Relaxed crystal structures

Ta2Ni21B6 (Fm-3m), relaxed in r2SCAN:
{"group": "Fm-3m", "cell": {"a": 10.424}, "sites": [["Ta", "8c", 0.25, 0.25, 0.25], ["Ni", "4a", 0, 0, 0], ["Ni", "32f", 0.3841, 0.3841, 0.3841], ["Ni", "48h", 0, 0.1703, 0.1703], ["B", "24e", 0.2678, 0, 0]]}

Ni21Sn2B6 (Fm-3m), relaxed in r2SCAN:
{"group": "Fm-3m", "cell": {"a": 10.486}, "sites": [["Sn", "8c", 0.25, 0.25, 0.25], ["Ni", "4a", 0, 0, 0], ["Ni", "32f", 0.3853, 0.3853, 0.3853], ["Ni", "48h", 0, 0.1682, 0.1682], ["B", "24e", 0.2723, 0, 0]]}

Ni20Ga3B6 (Fm-3m), relaxed in r2SCAN:
{"group": "Fm-3m", "cell": {"a": 10.4}, "sites": [["Ga", "8c", 0.25, 0.25, 0.25], ["Ga", "4a", 0, 0, 0], ["Ni", "32f", 0.3822, 0.3822, 0.3822], ["Ni", "48h", 0, 0.1688, 0.1688], ["B", "24e", 0.276, 0, 0]]}

Ni20GaSn2B6 (Fm-3m), relaxed in r2SCAN:
{"group": "Fm-3m", "cell": {"a": 10.516}, "sites": [["Sn", "8c", 0.25, 0.25, 0.25], ["Ga", "4a", 0, 0, 0], ["Ni", "32f", 0.3852, 0.3852, 0.3852], ["Ni", "48h", 0, 0.1684, 0.1684], ["B", "24e", 0.2745, 0, 0]]}

Ni20GaGe2B6N (I4mm), no spin, relaxed in r2SCAN:
{"group": "I4mm", "cell": {"a": 7.406, "c": 10.629}, "sites": [["Ga", "2a", 0, 0, 0.9756], ["Ge", "4b", 0, 0.5, 0.2478], ["Ni", "8d", 0.2425, 0, 0.384], ["Ni", "8d", 0.2358, 0, 0.6188], ["Ni", "8d", 0.338, 0, 0.998], ["Ni", "8c", 0.18, 0.18, 0.1649], ["Ni", "8c", 0.1703, 0.1703, 0.8297], ["B", "8c", 0.2763, 0.2763, 0.9982], ["B", "2a", 0, 0, 0.2938], ["B", "2a", 0, 0, 0.723], ["N", "2a", 0, 0, 0.1587]]}

Ni20GaGe2B6 (Fm-3m), relaxed in r2SCAN:
{"group": "Fm-3m", "cell": {"a": 10.403}, "sites": [["Ge", "8c", 0.25, 0.25, 0.25], ["Ga", "4a", 0, 0, 0], ["Ni", "32f", 0.3808, 0.3808, 0.3808], ["Ni", "48h", 0, 0.1685, 0.1685], ["B", "24e", 0.2758, 0, 0]]}

Ni20Sn2GeB6 (Fm-3m), relaxed in r2SCAN:
{"group": "Fm-3m", "cell": {"a": 10.52}, "sites": [["Sn", "8c", 0.25, 0.25, 0.25], ["Ge", "4a", 0, 0, 0], ["Ni", "32f", 0.3852, 0.3852, 0.3852], ["Ni", "48h", 0, 0.1681, 0.1681], ["B", "24e", 0.2762, 0, 0]]}

Mg3Ni20B6 (Fm-3m), relaxed in r2SCAN:
{"group": "Fm-3m", "cell": {"a": 10.465}, "sites": [["Mg", "8c", 0.25, 0.25, 0.25], ["Mg", "4a", 0, 0, 0], ["Ni", "32f", 0.3854, 0.3854, 0.3854], ["Ni", "48h", 0, 0.1703, 0.1703], ["B", "24e", 0.2709, 0, 0]]}

Ni20Sn3B6N (I4mm), no spin, relaxed in r2SCAN:
{"group": "I4mm", "cell": {"a": 7.451, "c": 11.09}, "sites": [["Sn", "2a", 0, 0, 0.977], ["Sn", "4b", 0, 0.5, 0.2542], ["Ni", "8d", 0.2354, 0, 0.3975], ["Ni", "8d", 0.23, 0, 0.618], ["Ni", "8d", 0.3393, 0, 0.998], ["Ni", "8c", 0.1783, 0.1783, 0.1601], ["Ni", "8c", 0.176, 0.176, 0.8251], ["B", "8c", 0.2762, 0.2762, 1.0016], ["B", "2a", 0, 0, 0.3106], ["B", "2a", 0, 0, 0.7242], ["N", "2a", 0, 0, 0.1836]]}

Ni20Sn3B6 (Fm-3m), relaxed in r2SCAN:
{"group": "Fm-3m", "cell": {"a": 10.578}, "sites": [["Sn", "8c", 0.25, 0.25, 0.25], ["Sn", "4a", 0, 0, 0], ["Ni", "32f", 0.3855, 0.3855, 0.3855], ["Ni", "48h", 0, 0.1707, 0.1707], ["B", "24e", 0.2753, 0, 0]]}

Ni20InSn2B6 (Fm-3m), relaxed in r2SCAN:
{"group": "Fm-3m", "cell": {"a": 10.575}, "sites": [["Sn", "8c", 0.25, 0.25, 0.25], ["In", "4a", 0, 0, 0], ["Ni", "32f", 0.3855, 0.3855, 0.3855], ["Ni", "48h", 0, 0.171, 0.171], ["B", "24e", 0.2741, 0, 0]]}
